Relaxed point defects in NaAu2In3 (Cmcm)

Each is one defect in a periodic cell, named by the atoms that it adds and removes. Nearby atoms may have rearranged, and its site needn't be the most stable one. Unless it was free, the lattice is the bulk crystal's, which may come from another functional.

One interstitial H atom (Au12HIn18Na6), relaxed in r2SCAN with the lattice free:
37
Lattice="0.0135 0.0432 7.9659 6.3523 -8.0708 -0.0347 0.0302 16.1685 0.0907" pbc="T T T"
In 4.275 2.826 0.346
In 0.025 2.774 0.363
In 2.14 10.923 0.363
H 3.004 0.069 1.042
Na 2.097 -1.991 1.767
Au 4.208 -4.286 1.931
Na 6.363 -2.063 1.89
Au 2.138 3.704 1.956
Na 4.24 6.022 1.973
In 0.037 8.973 2.004
In 4.214 8.974 1.968
Au 0.059 11.882 1.994
In 2.1 0.922 2.591
In 6.274 -5.176 3.588
In 4.32 2.912 3.61
In 2.148 10.949 3.67
Au 2.072 8.129 3.933
Au 6.192 8.161 4.023
Au 4.351 0.149 4.179
In 4.217 -2.662 4.263
In 2.109 5.325 4.281
In 0.06 13.458 4.334
Au 4.25 4.472 5.936
In 4.129 7.344 5.879
In 2.063 -0.73 5.999
Na 2.165 2.228 5.977
Au 0.027 4.438 5.954
In 0.103 7.328 6.03
Na 0.031 10.286 6.009
Au 2.151 12.56 6.001
Na 4.282 10.293 6.051
In 4.275 -2.756 7.52
In 2.151 5.355 7.598
In 6.334 5.392 7.57
Au 4.369 0.049 7.849
Au 6.18 8.191 7.84
Au 2.187 8.167 7.959
